Relaxed structures: P42/mnm RuO2(110) on Fm-3m Au(100)

2 cells of RuO2(110) on 5 of Au(100), with [1-10] along [01-3]; the film is strained by +4.5% and +2.9% in the plane and −1.7% along its normal. The learned potential PET-MAD placed the film on the substrate, for up to three pairs of terminations. DFT then relaxed up to 6 Å on each side of the interface, with the rest of the substrate held and the rest of the film rigid, and the same atoms of each slab alone.

The interface (30 Au, 32 O and 16 Ru atoms), relaxed in r2SCAN+rVV10:
78
Lattice="2.9074 5.8147 0 -5.8147 2.9074 0 0 0 38.4" pbc="T T F"
Au -1.451 1.448 7.397
Au -4.358 4.355 7.397
Au -1.451 4.355 7.397
Au 1.456 4.355 7.397
Au -1.451 7.262 7.397
Au -2.906 2.9 9.434
Au 0.001 2.9 9.434
Au -2.906 5.807 9.434
Au 0.001 5.807 9.434
Au -2.906 8.715 9.434
Au -1.447 1.457 11.502
Au -4.354 4.364 11.502
Au -1.447 4.364 11.502
Au 1.46 4.364 11.502
Au -1.447 7.271 11.502
Au 0.03 2.919 13.542
Au 0 5.844 13.544
Au -2.912 2.927 13.558
Au -2.901 5.825 13.553
Au -2.907 8.713 13.562
Au -1.414 4.407 15.54
Au -1.423 1.475 15.575
Au 1.462 4.343 15.614
Au -4.398 4.379 15.659
Au -1.452 7.319 15.656
Au -2.702 3.025 17.456
Au 2.678 5.723 17.646
Au -0.086 5.83 17.702
Au 0.284 3.076 17.811
Au -2.783 5.849 17.793
O -0.12 1.377 19.308
O -3.089 2.756 19.45
Ru -4.519 3.523 20.548
O -0.738 3.857 20.498
Ru 1.29 4.239 20.532
O -3.627 5.292 20.506
Ru -1.617 5.698 20.525
O 0.405 6.087 20.466
O -2.519 7.547 20.498
Ru -1.621 2.063 20.55
O -0.164 1.338 21.712
O -3.072 2.777 21.739
O 1.283 4.239 22.417
O -1.621 5.698 22.421
Ru -0.166 1.33 23.623
Ru -3.072 2.785 23.629
O -1.058 3.179 23.62
O -3.968 4.634 23.618
Ru -0.169 4.967 23.602
Ru -3.074 6.42 23.602
O 0.729 6.751 23.619
O -2.184 8.208 23.619
O 1.287 4.242 24.806
O -1.621 5.695 24.806
O -0.168 1.334 25.535
O -3.075 2.787 25.535
Ru -1.62 2.062 26.717
Ru -4.527 3.516 26.717
O -0.726 3.857 26.725
Ru 1.286 4.244 26.736
O -3.633 5.311 26.725
Ru -1.621 5.697 26.736
O 0.388 6.083 26.726
O -2.519 7.537 26.726
O -0.167 1.336 27.895
O -3.075 2.789 27.895
O 1.287 4.245 28.654
O -1.621 5.698 28.654
Ru -0.165 1.338 29.752
Ru -3.072 2.792 29.752
O -1.074 3.153 29.893
O -3.981 4.606 29.893
Ru -0.169 4.976 29.921
Ru -3.076 6.429 29.921
O 0.743 6.793 29.894
O -2.164 8.246 29.894
O 1.285 4.251 30.951
O -1.623 5.705 30.951

The strained slab of P42/mnm RuO2(110) alone (32 O and 16 Ru atoms), relaxed in r2SCAN+rVV10:
48
Lattice="2.9074 5.8147 0 -5.8147 2.9074 0 0 0 25.6" pbc="T T F"
O -0.168 1.353 7.036
O -3.075 2.807 7.036
Ru -1.622 2.08 8.058
Ru -4.529 3.534 8.058
O -0.714 3.893 8.11
O -3.621 5.347 8.11
O 0.38 6.079 8.111
O -2.528 7.533 8.111
Ru 1.287 4.26 8.239
Ru -1.621 5.713 8.239
O -0.169 1.352 9.333
O -3.076 2.806 9.333
O 1.285 4.258 10.086
O -1.622 5.711 10.086
Ru -0.169 1.349 11.236
Ru -3.076 2.803 11.236
O -1.064 3.193 11.239
O -3.971 4.646 11.239
O 0.727 6.775 11.239
O -2.18 8.228 11.239
Ru -0.169 4.984 11.255
Ru -3.076 6.437 11.255
O 1.285 4.256 12.436
O -1.622 5.71 12.436
O -0.169 1.349 13.165
O -3.077 2.802 13.165
Ru -1.621 2.077 14.347
Ru -4.529 3.531 14.347
O -0.727 3.872 14.355
Ru 1.285 4.258 14.366
O -3.634 5.326 14.355
Ru -1.623 5.712 14.366
O 0.387 6.098 14.356
O -2.521 7.552 14.356
O -0.169 1.351 15.524
O -3.076 2.804 15.524
O 1.285 4.26 16.284
O -1.622 5.713 16.284
Ru -0.166 1.353 17.382
Ru -3.074 2.807 17.382
O -1.075 3.168 17.523
O -3.982 4.621 17.523
O 0.742 6.808 17.524
O -2.166 8.261 17.524
Ru -0.17 4.991 17.551
Ru -3.078 6.444 17.551
O 1.283 4.266 18.581
O -1.624 5.72 18.581
